Relaxed crystal structures

Ca2Pd2Hg (Immm), relaxed in r2SCAN:
{"group": "Immm", "cell": {"a": 4.513, "b": 5.89, "c": 8.47}, "sites": [["Ca", "4i", 0, 0, 0.2974], ["Pd", "4g", 0, 0.2726, 0], ["Hg", "2b", 0, 0.5, 0.5]]}

BaCa3Pd (Pm-3m), relaxed in r2SCAN:
{"group": "Pm-3m", "cell": {"a": 5.804}, "sites": [["Ba", "1a", 0, 0, 0], ["Pd", "1b", 0.5, 0.5, 0.5], ["Ca", "3c", 0, 0.5, 0.5]]}

Sr2Ca2Pd (P4/mmm), relaxed in r2SCAN:
{"group": "P4/mmm", "cell": {"a": 5.792, "c": 6.013}, "sites": [["Sr", "1a", 0, 0, 0], ["Sr", "1c", 0.5, 0.5, 0], ["Pd", "1d", 0.5, 0.5, 0.5], ["Ca", "2e", 0, 0.5, 0.5]]}

Ca3MgPd (Pm-3m), relaxed in r2SCAN:
{"group": "Pm-3m", "cell": {"a": 5.566}, "sites": [["Mg", "1a", 0, 0, 0], ["Pd", "1b", 0.5, 0.5, 0.5], ["Ca", "3c", 0, 0.5, 0.5]]}

SrCa3Pd (Pm-3m), relaxed in PBEsol:
{"group": "Pm-3m", "cell": {"a": 5.671}, "sites": [["Sr", "1a", 0, 0, 0], ["Pd", "1b", 0.5, 0.5, 0.5], ["Ca", "3c", 0, 0.5, 0.5]]}

SrCa3Pd (R3m), relaxed in r2SCAN:
{"group": "R3m", "cell": {"a": 4.15, "c": 39.339}, "sites": [["Pd", "3a", 0, 0, 0], ["Ca", "3a", 0, 0, 0.3731], ["Sr", "3a", 0, 0, 0.1271], ["Ca", "3a", 0, 0, 0.8788], ["Ca", "3a", 0, 0, 0.6269]]}

SrCa3Pd (Aem2), relaxed in r2SCAN:
{"group": "Aem2", "cell": {"a": 6.896, "b": 10.289, "c": 10.302}, "sites": [["Sr", "4c", 0.2607, 0.25, 0], ["Ca", "4c", 0.2198, 0.25, 0.3667], ["Ca", "8d", 0.2339, 0.0676, 0.6831], ["Pd", "4a", 0, 0, 0.431]]}
